Relaxed surfaces of Sc6O5 (C2/m)

Miller indices refer to the conventional cell with roughly a = 5.5 Å, b = 9.5 Å, c = 5.5 Å, beta = 109.7°. A slab's termination, or an adsorbate's site, needn't be the most stable one. Unless it was free, the lattice is the bulk crystal's, which may come from another functional.

A (131) slab (25 O and 30 Sc atoms), relaxed in r2SCAN+rVV10:
55
Lattice="7.0247 0 0 2.8069 8.4497 0 0 0 23.8438" pbc="T T F"
O 0.022 0.016 7.389
O 2.777 1.423 7.375
O 5.642 2.81 7.39
O 1.404 4.21 7.446
O 7.03 7.036 7.383
Sc 4.922 0.701 7.519
Sc 3.52 3.455 7.539
Sc 6.356 4.922 7.521
Sc 9.091 6.384 7.544
Sc 4.954 7.795 7.53
Sc 7.698 2.098 7.57
Sc 2.805 1.414 9.665
O 0.704 2.116 9.706
Sc 5.6 2.834 9.664
O 3.487 3.533 9.729
Sc 8.429 4.238 9.657
O 6.333 4.923 9.716
Sc 4.23 5.63 9.701
O 2.116 6.322 9.737
Sc 7.022 7.035 9.655
O 4.909 7.749 9.714
Sc 2.83 8.428 9.664
O 0 0 11.922
O 2.791 1.405 11.923
Sc 0.69 2.066 11.911
O 5.624 2.806 11.922
Sc 3.533 3.508 11.921
Sc 6.298 4.942 11.923
O 4.208 5.644 11.922
Sc 9.142 6.384 11.933
O 7.04 7.045 11.921
Sc 4.936 7.745 11.869
Sc 4.895 0.705 11.975
O 4.923 0.7 14.13
O 7.715 2.127 14.107
Sc 5.602 2.82 14.143
O 3.498 3.527 14.127
O 6.345 4.916 14.114
O 9.128 6.334 14.138
Sc 7.002 0.022 14.18
Sc 2.81 1.415 14.189
Sc 1.402 4.212 14.187
Sc 4.232 5.615 14.18
Sc 7.026 7.036 14.179
Sc 4.878 0.655 16.314
Sc 0.741 2.066 16.3
Sc 3.476 3.528 16.323
Sc 6.312 4.995 16.305
Sc 2.134 6.352 16.273
Sc 4.91 7.749 16.325
O 8.428 4.24 16.398
O 2.802 1.414 16.461
O 4.19 5.639 16.454
O 7.055 7.026 16.469
O 9.81 8.434 16.455

A (10-1) slab (25 O and 30 Sc atoms), relaxed in r2SCAN+rVV10:
55
Lattice="6.2861 0 0 0 9.4265 0 0 0 23.8652" pbc="T T F"
O 1.557 1.556 7.398
O 4.731 1.551 7.394
O 1.577 4.713 7.439
O 1.557 7.87 7.398
O 4.731 7.875 7.394
Sc 3.157 0 7.476
Sc 0.019 3.118 7.515
Sc 3.119 3.095 7.539
Sc 0.019 6.309 7.515
Sc 3.119 6.332 7.539
Sc 6.279 0 7.577
Sc 1.569 4.713 9.646
O 0.004 0 9.701
Sc 1.572 1.612 9.677
Sc 4.707 1.597 9.675
O 6.278 3.14 9.715
O 3.144 3.166 9.736
Sc 4.716 4.713 9.709
O 3.144 6.26 9.736
O 6.278 6.287 9.715
Sc 1.572 7.815 9.677
Sc 4.707 7.83 9.675
Sc 6.28 0 11.858
O 1.566 1.544 11.933
O 4.709 1.56 11.933
Sc 3.144 3.112 11.934
Sc 6.274 3.112 11.932
O 4.709 4.713 11.933
Sc 3.144 6.315 11.934
Sc 6.274 6.315 11.932
O 1.566 7.883 11.933
O 4.709 7.866 11.933
Sc 3.138 0 12.007
O 3.14 3.14 14.15
O 6.274 3.166 14.13
O 3.14 6.287 14.15
O 6.274 6.26 14.13
O 3.128 0 14.164
Sc 1.56 1.612 14.188
Sc 4.712 1.597 14.19
Sc 1.563 4.713 14.219
Sc 4.702 4.713 14.156
Sc 1.56 7.815 14.188
Sc 4.712 7.83 14.19
Sc 3.139 0 16.288
Sc 0.013 3.095 16.326
Sc 3.113 3.118 16.35
Sc 0.013 6.332 16.326
Sc 3.113 6.309 16.35
Sc 6.261 0 16.39
O 1.555 4.713 16.426
O 1.576 1.556 16.467
O 4.688 1.551 16.471
O 1.576 7.87 16.467
O 4.688 7.875 16.471

A (132) slab (30 O and 36 Sc atoms), relaxed in r2SCAN+rVV10 with the first 28 atoms held:
66
Lattice="8.3202 0 0 1.8052 9.2698 0 0 0 24.7586" pbc="T T F"
Sc 7.754 4.898 10.441
Sc 7.124 1.838 10.468
Sc 8.365 8.027 10.451
O 0 0 10.871
O 0.602 3.09 10.87
O 1.203 6.18 10.871
Sc 1.76 1.242 11.291
Sc 2.371 4.372 11.3
Sc 3.001 7.431 11.273
O 4.179 5.601 11.72
O 4.769 8.703 11.731
Sc 4.771 0.662 12.151
Sc 5.382 3.792 12.161
Sc 5.946 6.873 12.178
O 6.54 1.945 12.581
O 7.142 5.034 12.581
O 7.744 8.124 12.58
Sc 7.708 0.137 13.01
Sc 8.338 3.196 12.983
Sc 8.902 6.276 13.001
O 1.195 1.365 13.43
O 1.785 4.468 13.442
Sc 2.963 2.637 13.888
Sc 3.592 5.696 13.861
Sc 4.203 8.826 13.871
O 4.159 0.799 14.291
O 4.761 3.888 14.291
O 5.362 6.979 14.291
O 5.172 2.21 7.64
O 5.729 5.352 7.72
O 6.316 8.352 7.731
Sc 7.281 6.609 7.795
Sc 5.992 0.414 7.878
Sc 6.615 3.561 7.884
O 8.438 4.807 8.242
O 9.028 7.851 8.247
Sc 1.207 2.978 8.785
Sc 1.794 6.066 8.839
Sc 2.409 9.144 8.767
O 2.353 1.148 9.142
O 2.961 4.241 9.143
O 3.552 7.32 9.149
Sc 4.138 2.397 9.418
Sc 4.713 5.476 9.485
Sc 5.32 8.622 9.505
O 5.357 0.572 9.967
O 5.94 3.668 9.975
Sc 5.942 2.047 14.769
Sc 6.558 5.158 14.778
Sc 7.186 8.227 14.762
O 7.155 0.227 15.128
O 8.382 6.4 15.127
Sc 0.621 1.456 15.658
Sc 1.234 4.592 15.675
Sc 1.797 7.68 15.757
O 2.403 2.75 15.997
O 3.016 5.827 15.985
O 3.624 8.916 16.002
Sc 4.187 3.998 16.339
Sc 3.549 0.933 16.389
Sc 4.748 7.08 16.375
O 5.221 2.212 16.946
O 5.808 5.279 16.958
Sc 6.445 0.425 17.243
Sc 7.607 6.488 17.228
Sc 6.944 3.468 17.316

A (31-2) slab (35 O and 42 Sc atoms), relaxed in r2SCAN+rVV10:
77
Lattice="7.0247 0 0 2.1107 11.1319 0 0 0 26.4255" pbc="T T F"
Sc 4.755 4.575 7.509
O 4.612 6.671 7.671
Sc 4.795 8.824 7.84
O 4.757 11.016 7.939
Sc 2.788 2.01 8.059
O 2.747 4.356 8.135
Sc 2.664 6.603 8.389
O 2.787 8.828 8.445
Sc 2.783 11.005 8.639
O 0.747 2.058 8.77
Sc 7.747 4.222 8.827
Sc 7.791 8.841 9.206
Sc 5.644 2.062 9.342
O 7.77 11.004 9.319
O 5.608 4.285 9.511
Sc 5.628 6.505 9.612
O 5.613 8.701 9.788
Sc 5.684 10.906 9.928
O 3.52 1.99 10.076
Sc 3.489 4.212 10.212
O 3.52 6.429 10.404
Sc 3.489 8.615 10.579
Sc 1.424 1.99 10.865
O 1.374 4.171 10.95
Sc 1.401 6.392 11.134
O 8.4 8.614 11.309
Sc 8.42 10.834 11.443
O 6.299 1.941 11.499
Sc 6.33 4.152 11.62
O 6.316 6.355 11.798
Sc 6.292 8.573 11.873
O 6.324 10.788 12.092
Sc 4.204 1.843 12.198
Sc 4.211 6.323 12.504
O 4.226 8.516 12.684
Sc 4.221 10.742 12.823
O 2.111 1.821 12.927
Sc 2.081 4.037 13.063
O 2.107 6.263 13.213
Sc 2.133 8.489 13.362
O 2.103 10.705 13.498
Sc 7.017 1.784 13.603
O 7.012 4.011 13.741
Sc 7.028 6.203 13.922
Sc 7.034 10.683 14.228
O 4.914 1.738 14.334
Sc 4.946 3.953 14.553
O 4.922 6.171 14.628
Sc 4.909 8.375 14.806
O 4.94 10.585 14.926
Sc 2.819 1.692 14.983
O 2.839 3.912 15.117
Sc 2.813 6.135 15.292
O 2.84 8.355 15.475
Sc 2.79 10.536 15.561
Sc 7.75 3.911 15.847
O 7.719 6.097 16.022
Sc 7.75 8.315 16.214
O 7.719 10.536 16.349
Sc 5.554 1.62 16.497
O 5.626 3.826 16.638
Sc 5.611 6.022 16.813
O 5.63 8.241 16.915
O 3.469 1.522 17.106
Sc 5.595 10.464 17.084
Sc 3.448 3.686 17.219
Sc 3.491 8.304 17.598
O 3.467 10.468 17.656
Sc 1.431 1.522 17.786
O 1.427 3.698 17.98
Sc 1.55 5.923 18.036
O 8.492 8.17 18.291
Sc 8.45 10.517 18.366
O 6.481 1.51 18.487
Sc 6.443 3.702 18.586
O 6.626 5.856 18.755
Sc 6.484 7.951 18.917

A (11-1) slab (30 O and 36 Sc atoms), relaxed in r2SCAN+rVV10:
66
Lattice="6.2861 0 0 3.1323 10.4249 0 0 0 26.9765" pbc="T T F"
O 3.138 10.117 7.668
Sc 3.129 3.707 8.172
Sc 6.275 3.675 8.218
Sc 4.701 8.987 8.169
Sc 7.854 8.987 8.157
O 1.583 2.312 8.807
O 4.686 2.307 8.799
O 6.284 7.558 8.824
O 3.123 7.575 8.88
Sc 4.707 6.096 9.299
Sc 6.281 0.914 9.352
Sc 3.138 0.955 9.425
Sc 7.838 6.127 9.366
O 3.115 4.756 10.122
O 6.282 4.774 10.119
O 4.706 9.913 10.085
O 7.841 9.92 10.092
Sc 1.563 3.339 10.781
Sc 4.692 3.365 10.768
Sc 6.286 8.542 10.833
Sc 3.119 8.535 10.861
O 7.832 7.064 11.433
O 3.135 1.868 11.457
Sc 1.57 0.42 12.136
Sc 4.699 0.43 12.138
Sc 6.272 5.663 12.146
Sc 3.118 5.669 12.155
O 1.553 4.276 12.816
O 4.698 4.275 12.807
O 3.12 9.494 12.87
O 6.268 9.494 12.861
Sc 3.132 2.843 13.442
Sc 7.845 8.038 13.448
Sc 6.261 2.877 13.529
Sc 4.688 8.073 13.535
O 1.552 1.422 14.115
O 4.7 1.422 14.106
O 3.122 6.641 14.169
O 6.267 6.64 14.161
Sc 3.118 0.071 14.841
Sc 6.275 0.061 14.839
Sc 4.702 5.247 14.821
Sc 7.834 5.252 14.831
O 6.274 3.852 15.543
O 4.685 9.048 15.519
Sc 1.534 2.374 16.144
Sc 4.701 2.381 16.115
Sc 3.128 7.551 16.208
Sc 6.257 7.577 16.196
O 3.114 1.003 16.892
O 6.265 0.996 16.885
O 7.824 6.141 16.858
O 4.705 6.159 16.854
Sc 6.268 4.789 17.611
Sc 4.682 9.961 17.551
Sc 7.825 10.002 17.625
Sc 3.113 4.82 17.678
O 4.697 3.341 18.097
O 1.536 3.358 18.152
O 3.134 8.609 18.177
O 6.237 8.604 18.169
Sc 3.119 1.929 18.807
Sc 6.252 1.929 18.82
Sc 4.691 7.209 18.804
Sc 7.831 7.241 18.758
O 4.682 0.799 19.308

A (15-1) slab (30 O and 36 Sc atoms), relaxed in r2SCAN+rVV10:
66
Lattice="6.2861 0 0 -1.5985 12.0865 0 0 0 25.2923" pbc="T T F"
Sc 3.106 2.101 7.618
Sc 0.016 11.524 8.008
Sc 3.038 11.552 7.997
O 1.544 6.91 8.052
O 4.664 6.936 8.059
O 3.112 3.997 8.496
Sc 1.485 8.866 8.502
Sc 4.721 8.905 8.488
O 1.609 1.483 8.929
Sc 3.11 6.057 8.932
O 4.618 1.475 8.951
Sc -0.042 6.177 9.015
O 1.531 10.937 9.507
O 4.665 10.958 9.496
Sc 1.517 3.47 9.791
Sc 4.703 3.479 9.79
O -0.035 8.148 10.081
Sc -0.043 0.885 10.249
Sc 3.113 0.826 10.396
O 1.543 5.551 10.588
O 4.673 5.558 10.565
Sc -0.03 10.208 10.844
Sc 3.105 10.253 10.866
O -0.031 2.889 11.227
O 3.121 2.91 11.198
Sc 1.538 7.583 11.522
Sc 4.695 7.569 11.528
O 4.749 0.184 11.777
Sc -0.03 4.931 12.064
Sc 3.107 4.954 12.062
O 1.553 9.642 12.349
O 4.688 9.647 12.344
Sc 4.688 2.232 12.637
Sc 1.577 2.291 12.655
O -0.022 6.963 12.948
O 3.114 6.968 12.944
Sc 1.559 11.655 13.231
Sc 4.696 11.679 13.228
O 1.515 4.339 13.515
Sc -0.029 9.041 13.765
Sc 3.128 9.026 13.77
O 0.009 1.634 14.066
O 3.143 1.613 14.094
Sc 1.561 6.356 14.427
Sc 4.696 6.401 14.448
O -0.007 11.052 14.727
O 3.123 11.059 14.704
Sc 3.151 3.697 14.896
Sc 0.021 3.638 15.043
O 4.701 8.461 15.211
Sc 1.561 1.044 15.502
Sc 4.747 1.053 15.501
O 0.001 5.651 15.797
O 3.135 5.673 15.786
O 1.646 3.048 16.341
Sc 4.708 10.432 16.277
O 4.656 3.04 16.363
Sc 1.556 10.552 16.36
O 3.153 0.526 16.796
Sc -0.054 7.705 16.805
Sc 3.181 7.743 16.79
O 0.002 9.673 17.233
O 3.122 9.7 17.24
Sc 1.628 5.057 17.296
Sc 4.65 5.085 17.284
Sc 3.159 2.422 17.674

A (20-3) slab (30 O and 36 Sc atoms), relaxed in r2SCAN+rVV10 with the first 28 atoms held:
66
Lattice="9.4338 0 0 4.7242 8.1657 0 0 0 24.7755" pbc="T T F"
Sc 9.978 3.913 10.449
Sc 8.384 6.678 10.449
Sc 2.084 1.202 10.477
O 4.185 0.6 10.874
O 2.615 3.321 10.874
O 10.479 6.044 10.874
Sc 6.255 0.009 11.3
Sc 4.715 2.72 11.272
Sc 3.14 5.41 11.3
O 6.799 2.12 11.731
O 5.24 4.824 11.731
Sc 8.899 1.534 12.162
Sc 7.324 4.224 12.189
Sc 5.784 6.935 12.162
O 1.56 0.9 12.587
O 9.424 3.622 12.587
O 7.855 6.343 12.587
Sc 3.655 0.266 13.012
Sc 2.061 3.031 13.012
Sc 9.955 5.741 12.985
O 12.039 5.142 13.443
O 10.479 7.846 13.443
Sc 6.299 1.791 13.874
Sc 4.705 4.556 13.874
Sc 12.563 7.246 13.901
O 8.37 1.199 14.299
O 6.8 3.922 14.299
O 5.23 6.644 14.299
O 0.352 0.203 7.643
O 8.152 2.938 7.728
O 6.626 5.585 7.728
Sc 8.497 4.901 7.812
Sc 9.988 2.168 7.882
Sc 6.878 7.56 7.882
O 10.558 4.303 8.247
O 9.012 6.983 8.247
Sc 4.721 0.902 8.771
Sc 3.145 3.634 8.771
Sc 11 6.344 8.849
O 6.781 0.276 9.149
O 5.211 3.006 9.148
O 3.635 5.732 9.149
Sc 13.614 7.852 9.43
Sc 7.294 2.363 9.501
Sc 5.699 5.13 9.501
O 9.429 1.81 9.972
O 6.289 7.255 9.972
Sc 1.056 0.609 14.766
Sc 8.916 3.308 14.789
Sc 7.328 6.061 14.789
O 3.16 0.017 15.135
O 1.598 2.727 15.135
Sc 11.55 4.831 15.671
Sc 9.965 7.578 15.671
Sc 3.647 2.104 15.77
O 5.778 1.531 15.986
O 4.218 4.235 15.986
O 12.062 6.957 16.015
Sc 6.298 3.633 16.346
Sc 7.826 0.903 16.394
Sc 4.701 6.321 16.394
O 8.238 2.955 16.966
O 6.684 5.651 16.966
Sc 10.336 2.404 17.25
Sc 8.725 5.032 17.328
Sc 7.257 7.743 17.25

A (221) slab (30 O and 36 Sc atoms), relaxed in r2SCAN+rVV10 with the first 25 atoms held:
66
Lattice="5.4457 0 0 0.8875 12.9333 0 0 0 26.0029" pbc="T T F"
Sc 2.701 4.008 11.062
O 3.613 11.975 11.195
Sc 3.634 6.977 11.356
O 3.639 2.038 11.503
Sc 4.551 10.01 11.666
O 4.533 5.029 11.819
Sc 4.515 0.048 11.973
O 5.427 8.019 12.136
Sc 5.432 3.081 12.283
O 0.895 11.016 12.444
Sc 0.919 6.05 12.577
Sc 1.789 9.037 12.935
O 1.813 4.07 13.068
Sc 2.721 12.006 13.229
O 2.726 7.067 13.376
Sc 2.751 2.106 13.539
O 3.62 10.058 13.692
Sc 3.602 5.076 13.845
O 3.627 0.115 14.009
Sc 4.52 8.11 14.156
O 4.54 3.112 14.316
Sc 5.452 11.079 14.45
Sc 5.434 1.132 14.807
O 0.9 9.099 14.941
Sc 0.921 4.102 15.101
O 0.209 1.755 7.691
Sc 1.052 9.817 7.666
O 1.213 4.81 8.021
Sc 1.815 12.855 7.961
Sc 1.729 2.916 8.249
O 1.964 8.027 8.193
Sc 2.639 6.087 8.542
O 2.708 10.886 8.483
O 2.703 0.893 8.729
Sc 3.733 8.957 8.791
Sc 4.514 11.87 9.121
O 4.474 6.967 9.33
Sc 4.498 1.923 9.414
O 5.501 9.955 9.627
Sc 5.413 5.028 9.7
O 0.001 0.002 9.927
Sc 0.831 7.955 10.093
O 0.861 3.003 10.194
Sc 1.79 10.99 10.449
O 1.801 5.992 10.529
Sc 1.82 1.03 10.762
O 1.793 12.104 15.252
Sc 1.854 7.135 15.423
O 1.814 2.152 15.618
Sc 2.702 10.13 15.739
O 2.702 5.139 15.897
Sc 2.724 0.187 16.079
O 3.616 8.167 16.196
Sc 3.66 3.194 16.418
O 4.562 1.256 16.774
Sc 4.493 6.18 16.804
O 5.461 4.181 17.1
Sc 5.409 9.15 17.061
Sc 6.223 12.135 17.225
O 0.894 7.201 17.395
Sc 0.907 2.138 17.582
O 1.726 10.203 17.716
Sc 1.736 5.222 17.846
O 1.573 0.206 18.009
Sc 2.638 8.261 18.156
Sc 3.29 11.371 18.599

A (130) slab (20 O and 24 Sc atoms), relaxed in r2SCAN+rVV10:
44
Lattice="5.4434 0 0 -2.7041 9.0379 0 0 0 25.6063" pbc="T T F"
O -0.281 8.238 7.742
Sc -1.926 7.171 8.056
Sc 1.81 1.058 8.176
Sc 2.682 4.097 8.201
O 5.413 0.023 8.83
O 0.935 2.969 8.833
O 1.787 6.001 8.779
Sc 4.551 1.927 9.402
Sc 0.034 4.855 9.393
Sc 0.905 7.903 9.394
O 2.705 0.792 10.09
O 3.635 3.809 10.12
Sc 1.821 2.725 10.823
Sc 2.762 5.742 10.761
Sc -1.833 8.783 10.863
O -0.039 1.638 11.433
O 0.945 4.66 11.446
O 1.813 7.659 11.447
Sc 3.612 0.521 12.135
Sc -0.849 3.575 12.125
Sc 0.035 6.554 12.156
O 3.643 5.503 12.777
O -0.904 8.451 12.829
Sc 0.849 1.341 13.481
Sc 1.831 4.395 13.472
Sc 2.705 7.4 13.45
O 4.498 0.255 14.16
O 0.039 3.278 14.173
O 0.927 6.295 14.16
Sc -0.871 5.17 14.743
Sc 3.622 2.191 14.784
Sc -0.023 8.211 14.845
O 1.808 1.107 15.486
O 2.739 4.123 15.516
Sc 5.409 0.061 16.214
Sc 0.893 2.989 16.204
Sc 1.834 6.05 16.212
O 4.509 1.947 16.773
O 0.03 4.893 16.776
O 0.952 7.953 16.828
Sc 2.761 0.819 17.406
Sc 3.634 3.858 17.43
Sc -0.778 6.783 17.55
O 3.02 5.716 17.865
